Relaxed structures: amorphous Sb35Ge24Se41

A learned potential made each cell by melting and quenching, and DFT then relaxed it at 0 K.

A cell of the glass, with its volume free (Ge23Sb34Se40), relaxed in r2SCAN+rVV10:
97
Lattice="14.1364 0 0 0 14.1364 0 0 0 14.1364" pbc="T T T"
Se 8.231 9.504 0.407
Sb 5.319 0.606 0.68
Ge 5.046 7.031 0.851
Se 13.78 4.616 1.062
Sb 1.361 1.206 1.342
Sb 5.755 9.571 1.35
Sb 2.96 3.642 1.364
Se 6.914 5.614 1.36
Ge 2.174 11.57 1.359
Se 8.152 1.939 1.465
Sb 0.965 7.863 1.629
Se 10.118 12.698 1.741
Se 10.559 6.826 1.776
Se 14.065 11.899 2.019
Ge 3.028 6.24 2.184
Ge 11.608 8.943 2.273
Ge 9.546 10.385 2.293
Se 11.818 1.614 2.35
Se 4 12.726 2.393
Se 2.828 9.54 2.456
Sb 5.002 2.558 3.06
Ge 12.579 3.908 3.086
Se 7.082 12.813 3.381
Sb 8.846 0.622 3.686
Ge 13.292 0.432 4.127
Sb 3.245 0.481 4.108
Se 9.296 4.182 4.082
Ge 11.115 5.92 4.056
Sb 13.758 8.132 4.226
Ge 14.004 10.848 4.215
Se 0.327 3.199 4.544
Ge 3.768 6.729 4.514
Se 6.012 7.459 4.513
Sb 7.944 10.339 4.522
Se 11.908 12.011 4.495
Se 9.65 8.129 4.892
Ge 6.704 5.033 4.969
Se 7.196 1.767 5.405
Sb 5.547 13.485 5.548
Se 4.802 10.784 5.574
Ge 1.94 8.003 5.71
Se 3.933 4.63 5.76
Se 11.656 1.073 5.949
Se 1.18 11.94 5.895
Ge 13.064 2.904 6.456
Ge 2.75 10.223 6.534
Sb 9.401 3.451 6.588
Ge 9.064 11.405 6.837
Se 11.823 4.822 7.029
Sb 11.744 11.884 7.146
Se 7.684 5.278 7.325
Se 12.395 9.387 7.34
Sb 10.15 7.889 7.41
Se 1.309 6.686 7.62
Se 4.025 0.329 7.926
Ge 3.492 5.77 7.859
Se 0.655 2.32 7.956
Sb 5.389 2.611 8.068
Se 8.111 13.244 8.124
Se 5.108 7.528 8.183
Se 8.535 9.624 8.358
Sb 5.72 12.343 8.685
Se 2.567 10.479 8.981
Se 3.632 4.006 9.47
Se 0.336 13.29 9.625
Ge 13.579 1.328 9.762
Se 11.198 1.539 9.779
Ge 4.108 8.87 9.863
Se 10.892 12.16 10.149
Sb 10.799 4.059 10.344
Sb 13.621 4.799 10.277
Sb 12.407 7.834 10.265
Sb 7.116 1.899 10.357
Se 5.907 9.964 10.997
Sb 5.376 13.891 11.019
Ge 13.034 12.127 11.144
Se 0.454 2.58 11.524
Se 6.811 6.324 11.595
Se 2.92 7.689 11.563
Sb 14.031 9.682 11.73
Sb 9.567 10.975 12.148
Ge 4.664 6.405 12.649
Sb 13.665 6.435 12.588
Sb 3.474 3.99 12.652
Sb 10.94 7.088 12.758
Sb 6.06 2.793 12.891
Sb 2.531 11.762 12.87
Sb 2.889 0.491 13.102
Ge 5.082 10.863 13.148
Sb 6.923 12.778 13.102
Sb 9.047 1.235 13.227
Se 12.852 13.4 13.233
Sb 10.361 3.84 13.256
Ge 7.69 4.88 13.317
Ge 10.457 13.087 13.572
Sb 11.84 9.662 13.651
Sb 13.136 2.25 14.1

A cell of the glass, with its volume free (Ge24Sb34Se40), relaxed in r2SCAN+rVV10:
98
Lattice="14.1629 0 0 0 14.1629 0 0 0 14.1629" pbc="T T T"
Sb 3.931 5.499 0.135
Ge 13.868 10.027 0.146
Sb 4.11 1.045 0.208
Se 9.499 0.503 0.491
Se 1.923 10.833 0.581
Se 10.457 4.107 0.867
Sb 1.084 5.73 0.886
Sb 6.614 12.065 0.943
Ge 10.588 6.596 1.046
Se 6.727 9.464 1.077
Ge 1.571 1.542 1.153
Ge 10.614 12.735 1.537
Sb 7.586 3.486 2.06
Sb 6.691 6.23 2.175
Se 12.704 6.486 2.32
Se 12.929 10.11 2.346
Sb 1.502 13.133 2.511
Sb 5.011 2.267 2.648
Se 8.953 11.298 2.726
Se 4.684 12.171 2.723
Ge 12.982 12.563 2.681
Sb 12.546 1.784 3.067
Sb 2.406 3.38 3.135
Se 3.189 8.287 3.279
Ge 12.087 4.492 3.508
Sb 9.061 7.396 3.468
Se 10.193 0.86 3.771
Sb 6.083 0.094 4.334
Ge 1.595 9.992 4.379
Sb 5.411 10.193 4.388
Se 5.748 5.434 4.475
Sb 1.694 1.005 4.602
Sb 9.75 4.905 4.751
Sb 3.417 6.416 5.054
Ge 9.134 11.635 5.066
Se 12.817 12.547 5.162
Sb 13.966 4.885 5.358
Se 11.663 8.392 5.529
Ge 10.654 13.519 5.591
Se 7.787 1.749 5.77
Se 3.447 11.203 5.764
Sb 13.431 2.06 5.852
Se 7.811 8.006 5.87
Se 6.915 11.833 5.973
Ge 9.585 9.511 6.239
Sb 3.899 0.302 6.343
Se 0.945 8.569 6.418
Se 4.17 2.897 6.562
Sb 11.585 6.007 6.765
Se 4.574 7.73 7.111
Sb 13.075 9.97 7.337
Ge 6.344 2.572 7.415
Sb 10.085 0.971 7.679
Se 1.753 5.101 7.986
Se 7.135 4.643 8.152
Se 10.019 10.668 8.303
Sb 2.806 9.881 8.364
Se 1.51 0.803 8.52
Ge 3.615 6.34 8.843
Sb 8.047 13.26 8.775
Se 12.902 3.547 9.029
Se 6.076 0.983 9.18
Se 9.464 7.192 9.296
Se 12.932 8.281 9.294
Se 4.287 12.019 9.262
Se 11.924 14.009 9.372
Se 0.668 11.227 9.46
Sb 7.168 8.383 9.585
Ge 5.352 4.846 9.725
Ge 2.215 13.034 9.732
Sb 0.307 5.62 10.075
Se 9.288 2.621 10.335
Ge 10.717 9.113 10.261
Sb 13.962 1.626 10.361
Sb 4.086 2.605 10.519
Sb 2.506 7.876 10.723
Ge 10.409 0.66 11.1
Sb 10.661 4.788 11.18
Ge 6.431 6.392 11.21
Se 8.794 13.085 11.22
Se 1.569 3.711 11.488
Se 7.841 9.62 11.78
Se 2.086 13.626 12.012
Ge 4.518 7.328 12.431
Ge 2.604 11.19 12.378
Sb 12.415 11.52 12.514
Sb 8.361 5.653 12.881
Se 5.041 11.713 12.886
Ge 4.78 3.269 13.043
Se 11.515 7.291 12.989
Ge 5.799 9.403 13.031
Sb 14.101 7.613 13.098
Ge 11.388 1.1 13.294
Ge 12.035 3.523 13.265
Sb 7.423 3.004 13.386
Se 13.191 13.753 13.704
Ge 0.41 3.411 13.761
Se 10.338 11.066 13.93

A cell of the glass, with its volume free (Ge24Sb36Se42), relaxed in r2SCAN+rVV10:
102
Lattice="14.4784 0 0 0 14.4784 0 0 0 14.4784" pbc="T T T"
Sb 9.366 2.524 0.278
Sb 12.064 3.443 0.291
Ge 3.5 1.291 0.42
Se 5.681 4.506 0.533
Ge 10.208 0.044 0.687
Se 0.311 7.602 0.787
Sb 8.655 6.622 1.043
Sb 11.497 7.25 1.129
Ge 5.695 0.484 1.195
Se 8.586 12.859 1.259
Ge 11.439 9.934 1.419
Sb 13.745 1.202 1.451
Se 13.541 11.005 1.848
Se 4.738 12.901 2.118
Se 2.14 1.054 2.238
Se 5.707 9.011 2.346
Se 11.784 14.112 2.366
Se 2.454 10.457 2.619
Ge 1.137 8.488 2.882
Sb 9.03 3.445 2.977
Sb 4.931 3.904 3.014
Se 0.918 3.859 3.188
Se 9.838 10.211 3.241
Sb 6.755 1.642 3.447
Sb 13.071 4.977 3.353
Se 2.631 6.756 3.605
Sb 1.03 12.22 3.99
Sb 6.693 6.004 4.199
Ge 4.676 7.789 4.164
Sb 6.362 10.729 4.163
Sb 13.411 8.874 4.333
Sb 11.597 2.585 4.361
Sb 9.487 14.11 4.828
Sb 11.197 11.718 4.896
Sb 10.557 6.356 5.231
Se 3.109 12.849 5.473
Se 14.384 0.724 5.645
Se 4.394 9.736 5.628
Sb 0.885 3.404 5.768
Se 0.349 10.457 5.812
Sb 13.369 6.435 5.915
Se 3.248 2.151 6.102
Se 7.297 13.307 6.1
Ge 10.576 3.966 6.421
Sb 7.893 9.275 6.422
Sb 8.036 3.156 6.496
Ge 1.985 0.126 6.57
Se 2.88 5.577 6.952
Sb 6.69 5.592 7.06
Ge 9.851 10.92 7.089
Se 10.526 0.172 7.206
Sb 9.197 7.023 7.596
Ge 8.885 13.001 7.867
Ge 4.242 3.66 8.039
Se 1.851 8.849 8.269
Sb 5.749 9.313 8.407
Se 5.764 0.879 8.521
Ge 11.859 4.098 8.613
Sb 14.094 12.81 8.556
Se 14.076 3.22 8.685
Se 1.929 14.012 8.885
Ge 1.998 6.482 9.033
Se 11.006 10.012 8.989
Se 5.804 11.833 9.064
Sb 7.898 2.171 9.208
Se 12.38 6.323 9.328
Se 12.636 14.442 9.908
Se 2.791 3.139 9.992
Ge 7.94 12.407 10.075
Se 7.649 8.461 10.194
Ge 14.471 5.176 10.258
Ge 1.439 9.696 10.404
Se 10.723 2.992 10.465
Se 6.643 4.018 10.638
Se 4.015 6.622 10.567
Ge 9.249 10.297 10.621
Se 14.152 11.26 10.684
Sb 5.069 0.175 10.944
Sb 14.452 1.038 11.43
Ge 4.697 2.801 11.395
Se 3.361 10.614 11.413
Sb 7.932 0.107 11.719
Se 0.622 7.856 11.803
Sb 12.816 3.392 11.995
Ge 2.722 6.829 12.526
Sb 6.83 7.312 12.49
Sb 11.532 7.188 12.694
Sb 9.133 5.561 12.827
Ge 9.974 9.368 12.82
Se 11.197 14.356 12.985
Se 5.938 11.767 13.144
Se 2.832 14.025 13.351
Se 1.955 4.798 13.588
Sb 13.688 13.855 13.638
Ge 3.937 3.447 13.702
Ge 2.63 10.21 13.706
Se 11.132 11.151 13.864
Sb 14.362 9.84 13.997
Ge 7.072 13.654 14.069
Se 3.743 8.13 14.265
Sb 7.839 9.178 14.383
Ge 3.972 12.164 14.448

A cell of the glass, with its volume free (Ge24Sb34Se40), relaxed in r2SCAN+rVV10:
98
Lattice="14.2121 0 0 0 14.2121 0 0 0 14.2121" pbc="T T T"
Ge 0.687 12.712 0.25
Se 6.363 1.874 0.34
Se 6.748 6.893 0.28
Se 12.519 7.133 0.268
Ge 12.63 4.784 0.722
Ge 9.553 13.532 0.966
Sb 0.678 3.505 1.191
Se 3.351 9.268 1.197
Sb 1.686 6.166 1.296
Ge 2.463 11.474 1.448
Se 4.23 13.078 1.514
Se 13.958 0.152 1.728
Sb 11.612 11.947 1.848
Sb 9.837 9.657 1.958
Se 8.684 3.925 2.064
Sb 4.365 5.397 2.277
Ge 11.046 4.203 2.548
Sb 7.469 13.907 2.604
Se 3.7 2.867 2.952
Se 1.208 11.299 3.449
Se 14.12 7.869 3.628
Sb 8.046 11.23 3.617
Se 12.014 2.407 3.791
Se 7.764 7.523 3.812
Sb 1.133 13.885 3.937
Se 10.882 5.978 4.135
Sb 0.108 3.617 4.202
Ge 3.54 7.115 4.314
Sb 10.347 12.76 4.495
Se 5.024 10.393 4.712
Sb 8.839 0.966 4.821
Ge 13.209 6.018 4.859
Ge 5.752 8.063 4.908
Se 5.074 14.012 5.043
Ge 4.64 2.187 5.063
Se 13.232 13.846 5.423
Se 6.463 3.725 5.519
Sb 10.641 9.252 5.455
Sb 2.738 9.502 5.589
Se 2.769 5.345 5.733
Sb 13.518 9.437 5.7
Ge 8.198 6.287 5.984
Ge 7.089 13.894 6.45
Se 2.764 2.165 6.6
Se 2.116 12.447 6.944
Sb 10.348 3.412 6.985
Sb 7.615 11.191 6.965
Sb 10.48 11.593 7.095
Se 6.323 7.693 7.183
Se 9.974 7.557 7.275
Sb 13.348 7.13 7.388
Ge 1.821 6.59 7.57
Ge 14.105 13.097 7.601
Sb 14.144 3.108 7.688
Se 10.366 0.948 7.892
Ge 6.636 3.399 7.92
Sb 3.641 8.466 8.182
Ge 6.26 1.018 8.397
Sb 3.601 0.923 8.72
Se 8.635 4.415 8.684
Se 4.872 11.671 8.697
Se 12.058 4.287 8.767
Sb 13.348 10.563 8.753
Ge 1.597 4.668 9.127
Se 5.239 4.868 9.185
Ge 2.535 12.121 9.401
Se 1.53 9.702 9.545
Se 8.389 10.988 9.525
Sb 0.063 0.929 9.599
Ge 3.523 3.347 9.893
Sb 11.439 1.393 10.243
Sb 7.238 7.785 10.615
Sb 7.332 0.433 10.747
Sb 6.349 11.864 10.809
Se 11.039 13.1 10.909
Sb 10.116 7.51 10.972
Sb 13.478 12.334 11.074
Se 0.343 5.202 11.186
Se 3.701 7.588 11.885
Se 8.415 4.037 12.155
Se 10.566 9.764 12.17
Sb 0.709 2.686 12.296
Sb 6.173 5.555 12.254
Se 3.363 11.364 12.301
Ge 5.342 1.209 12.457
Sb 3.57 3.29 12.539
Sb 1.227 7.224 12.842
Se 1.692 14.15 12.806
Se 11.619 4.091 12.898
Ge 6.885 8.82 13.062
Ge 4.461 9.443 13.258
Ge 3.967 13.483 13.39
Sb 10.124 6.154 13.509
Se 13.198 11.263 13.626
Se 8.081 12.434 13.556
Ge 8.807 10.188 13.786
Se 10.412 1.24 14.031
Ge 8.564 2.743 14.194

A cell of the glass, with its volume free (Ge24Sb36Se42), relaxed in r2SCAN+rVV10:
102
Lattice="14.4234 0 0 0 14.4234 0 0 0 14.4234" pbc="T T T"
Se 10.608 11.556 0.102
Sb 4.258 0.99 0.291
Sb 5.15 6.782 0.413
Se 9.886 7.651 0.433
Ge 12.012 13.435 0.447
Sb 14.159 10.201 0.607
Se 4.105 3.551 0.843
Se 4.871 12.3 0.886
Se 8.37 4.045 1.03
Se 12.886 4.917 0.986
Se 2.157 10.041 1.423
Sb 6.129 9.266 1.492
Se 2.193 0.275 1.739
Sb 0.921 5.491 1.672
Sb 6.843 5.523 2.475
Sb 6.895 1.072 2.606
Sb 8.545 7.922 2.658
Ge 13.258 11.416 2.841
Sb 7.813 12.738 2.784
Sb 12.406 14.039 3.015
Se 10.907 2.425 3.057
Ge 3.614 3.361 3.255
Se 1.035 3.436 3.43
Se 11.488 9.915 3.396
Se 3.636 5.884 3.475
Se 0.041 7.116 3.568
Ge 2.866 13.926 3.935
Sb 10.512 6.141 4.132
Ge 8.822 2.165 4.198
Sb 4.251 9.081 4.15
Ge 10.053 13.204 4.166
Se 0.494 11.217 4.591
Se 4.224 11.631 4.731
Sb 5.211 0.755 4.939
Ge 1.568 5.573 4.919
Sb 12.286 3.633 5.046
Ge 11.063 11.266 5.359
Sb 6.59 12.642 5.42
Sb 8.511 4.591 5.498
Ge 14.284 8.92 5.625
Sb 1.383 1.134 5.717
Se 9.356 0.413 5.822
Se 6.211 8.472 5.751
Ge 11.434 7.925 5.921
Se 2.425 8.399 6.145
Sb 5.539 4.557 6.247
Sb 13.027 1.036 6.265
Ge 13.25 12.185 6.39
Se 9.65 9.696 6.582
Se 13.878 5.701 6.932
Sb 2.659 3.367 7.177
Sb 10.517 3.597 7.413
Sb 6.794 2.41 7.744
Ge 11.556 6.118 7.668
Sb 5.778 9.998 7.823
Ge 1.75 13.938 7.861
Se 13.831 10.253 7.982
Ge 3.104 9.58 8.134
Se 4.133 13.911 8.307
Ge 1.466 11.469 8.445
Se 11.062 12.669 8.49
Sb 8.45 6.707 8.642
Ge 4.319 1.851 8.678
Sb 8.461 12.743 8.784
Sb 13.151 2.092 8.909
Sb 0.54 4.378 8.949
Sb 4.932 5.605 8.914
Ge 10.948 10.155 8.944
Se 2.188 7.891 9.612
Se 0.786 0.615 9.77
Se 12.323 6.877 9.825
Sb 7.343 4.322 9.912
Sb 6.209 8.031 9.881
Se 8.634 0.634 10.131
Sb 8.637 10.601 10.696
Se 1.6 11.803 10.835
Sb 10.043 7.232 11.003
Ge 3.977 2.307 11.121
Sb 11.534 14.192 11.203
Se 3.192 4.534 11.464
Se 12.514 10.332 11.52
Se 5.454 12.895 11.483
Ge 13.708 12.423 11.589
Ge 6.995 0.263 11.827
Sb 1.62 9.09 11.843
Se 13.769 3.654 11.928
Ge 10.616 11.748 12.108
Se 10.18 4.847 12.189
Se 6.066 2.387 12.366
Se 2.475 1.104 12.627
Se 4.03 9.603 12.561
Se 6.796 6.412 12.834
Sb 13.115 5.947 13.035
Sb 1.595 3.713 13.361
Se 1.269 6.67 13.381
Se 11.656 0.923 13.55
Ge 6.449 12.156 13.57
Se 7.367 10.002 13.699
Se 8.125 13.867 13.731
Ge 8.805 5.757 13.919
Ge 2.942 11.465 13.945
Se 14.284 12.713 14.054

A cell of the glass, with its volume free (Ge24Sb34Se40), relaxed in r2SCAN+rVV10:
98
Lattice="14.1778 0 0 0 14.1778 0 0 0 14.1778" pbc="T T T"
Se 0.181 6.644 0.042
Se 3.347 8.365 0.038
Ge 8.171 11.174 0.006
Se 7.176 8.881 0.059
Sb 12.557 1.286 0.184
Sb 10.132 14 0.62
Ge 10.864 8.305 0.719
Se 5.413 5.489 0.83
Sb 8.666 3.124 1.016
Ge 1.235 8.671 1.059
Sb 11.464 3.747 1.325
Sb 2.642 1.873 1.486
Ge 8.702 7.552 1.687
Ge 2.145 13.424 1.703
Ge 7.5 5.355 1.995
Sb 11.248 11.929 2.319
Sb 6.297 13.901 2.261
Se 12.248 9.04 2.604
Se 8.701 11.316 2.718
Se 0.015 13.064 2.776
Sb 5.648 9.514 2.934
Se 3.163 11.589 2.896
Sb 8.856 0.98 2.986
Sb 13.019 1.252 3.012
Sb 4.197 5.269 3.129
Sb 4.931 2.056 3.233
Se 0.984 2.701 3.305
Se 10.353 5.914 3.4
Ge 1.503 8.486 3.608
Sb 8.352 8.978 3.923
Se 0.345 6.312 3.986
Ge 12.232 7.108 4.023
Sb 5.371 12.07 4.404
Sb 6.658 5.647 4.54
Sb 3.958 7.819 4.566
Se 0.333 10.013 5.047
Ge 1.383 12.293 4.984
Sb 7.632 3.033 5.332
Sb 11.11 12.026 5.358
Sb 3.27 1.39 5.544
Se 11.824 3.76 5.554
Se 13.204 13.513 5.922
Se 12.045 7.774 6.337
Se 9.59 13.895 6.308
Se 3.523 3.814 6.51
Ge 9.695 4.317 6.528
Se 5.276 0.185 6.699
Se 3.893 10.187 6.812
Se 7.378 10.988 6.793
Sb 9.284 6.978 7.032
Sb 0.085 6.625 7.161
Sb 13.382 3.869 7.65
Ge 6.529 2.014 7.651
Se 6.878 6.043 7.837
Ge 8.578 12.637 8.072
Ge 13.531 12.762 8.171
Se 12.549 10.617 8.291
Se 1.684 12.479 8.271
Sb 1.874 9.796 8.437
Se 9.626 3.114 8.579
Se 3.484 6.921 8.694
Sb 5.624 10.479 8.781
Sb 4.723 3.526 8.904
Ge 5.753 7.734 9.085
Ge 7.394 0.312 9.303
Sb 2.564 1.701 9.253
Ge 11.388 4.501 9.418
Se 12.435 0.082 9.63
Sb 9.788 10.902 9.743
Se 14.035 7.02 9.843
Sb 10.003 6.799 9.855
Se 5.244 13.69 10.113
Sb 1.101 3.96 10.436
Se 3.233 10.084 10.649
Sb 13.412 10.513 10.813
Ge 7.674 4.908 10.936
Ge 12.154 8.141 10.864
Se 8.957 0.792 11.012
Sb 3.349 5.69 11.021
Se 7.597 10.889 11.252
Se 6.271 7.124 11.396
Sb 11.442 12.586 11.421
Se 11.895 3.38 11.502
Ge 2.589 1.082 11.851
Se 6.042 3.174 11.92
Sb 1.945 8.116 11.975
Ge 8.359 8.56 12.008
Se 0.974 13.458 12.04
Sb 4.997 14.134 12.677
Ge 7.512 1.465 12.935
Se 1.594 3.039 12.866
Ge 11.187 4.942 13.124
Se 8.888 5.593 13.086
Ge 12.251 7.142 13.188
Se 4.325 11.688 13.396
Se 10.537 10.371 13.709
Ge 2.018 12.221 13.758
Se 0.245 10.608 14.148
